Relaxed crystal structures

CsCu2I3 (Cmcm), relaxed in PBE:
{"group": "Cmcm", "cell": {"a": 10.199, "b": 13.726, "c": 6.42}, "sites": [["Cs", "4c", 0, 0.1636, 0.25], ["Cu", "8e", 0.3705, 0, 0], ["I", "4c", 0, 0.6227, 0.25], ["I", "8g", 0.2258, 0.8895, 0.25]]}

CsTlI4 (Cmcm), relaxed in PBE:
{"group": "Cmcm", "cell": {"a": 8.778, "b": 12.642, "c": 13.068}, "sites": [["Cs", "4a", 0, 0, 0], ["Tl", "4c", 0, 0.4344, 0.25], ["I", "8f", 0, 0.3213, 0.0633], ["I", "8g", 0.2608, 0.5683, 0.25]]}

CsTlI4 (I-4), relaxed in PBE:
{"group": "I-4", "cell": {"a": 9.596, "c": 7.21}, "sites": [["Cs", "2a", 0, 0, 0], ["Tl", "2c", 0, 0.5, 0.25], ["I", "8g", 0.21, 0.368, 0.0361]]}

CsHgI3 (P4332), relaxed in PBE:
{"group": "P4_332", "cell": {"a": 12.82}, "sites": [["Hg", "4a", 0.125, 0.125, 0.125], ["Cs", "4b", 0.625, 0.625, 0.625], ["I", "12d", 0.125, 0.2767, 0.9733]]}

CsKHg2I6 (C2221), relaxed in PBE:
{"group": "C222_1", "cell": {"a": 18.185, "b": 16.847, "c": 11.985}, "sites": [["Cs", "4a", 0.6376, 0, 0], ["K", "4b", 0, 0.8804, 0.25], ["Hg", "4a", 0.8833, 0, 0], ["Hg", "4b", 0, 0.6306, 0.25], ["I", "4a", 0.0348, 0, 0], ["I", "8c", 0.811, 0.083, 0.8363], ["I", "4b", 0, 0.4679, 0.25], ["I", "8c", 0.9226, 0.7158, 0.4069]]}

CsInI4 (I41), relaxed in PBE:
{"group": "I4_1", "cell": {"a": 9.163, "c": 23.971}, "sites": [["In", "4a", 0, 0, 0], ["Cs", "4a", 0, 0, 0.2041], ["I", "8b", 0.2119, 0.1268, 0.0677], ["I", "8b", 0.1307, 0.7886, 0.936]]}

CsInI4 (F222), relaxed in PBE:
{"group": "F222", "cell": {"a": 23.332, "b": 25.283, "c": 17.724}, "sites": [["Cs", "4a", 0, 0, 0], ["Cs", "8i", 0.25, 0.0637, 0.25], ["In", "8e", 0.205, 0, 0], ["In", "4c", 0.25, 0.25, 0.25], ["I", "16k", 0.1341, 0.0703, 0.078], ["I", "16k", 0.2697, 0.9466, 0.104], ["I", "16k", 0.3188, 0.1869, 0.1604]]}

InI2 (I41), relaxed in PBE:
{"group": "I4_1", "cell": {"a": 8.46, "c": 20.963}, "sites": [["In", "4a", 0, 0, 0], ["In", "4a", 0, 0, 0.2057], ["I", "8b", 0.2255, 0.1437, 0.0779], ["I", "8b", 0.1542, 0.7756, 0.9288]]}

CsIn2I6 (F222), relaxed in PBE:
{"group": "F222", "cell": {"a": 20.772, "b": 24.446, "c": 18.287}, "sites": [["In", "4a", 0, 0, 0], ["Cs", "8i", 0.25, 0.0577, 0.25], ["In", "8e", 0.208, 0, 0], ["In", "4c", 0.25, 0.25, 0.25], ["I", "16k", 0.1268, 0.0718, 0.0756], ["I", "16k", 0.2799, 0.9437, 0.1002], ["I", "16k", 0.3273, 0.1847, 0.1631]]}

Cs2In3I11 (C2), relaxed in PBE:
{"group": "C2", "cell": {"a": 13.67, "b": 24.58, "c": 12.387, "beta": 120.19}, "sites": [["Cs", "2b", 0, 0.1087, 0.5], ["Cs", "2b", 0, 0.4912, 0.5], ["In", "2b", 0, 0.2997, 0.5], ["In", "4c", 0.8736, 0.0655, 0.7944], ["I", "2a", 0, -0.0088, 0], ["I", "4c", 1.0123, 0.1492, 0.8182], ["I", "4c", 0.6779, 0.0889, 0.7927], ["I", "4c", 0.8283, 0.0006, 0.5916], ["I", "4c", 0.1886, 0.235, 0.6362], ["I", "4c", 0.0314, 0.3647, 0.3378]]}
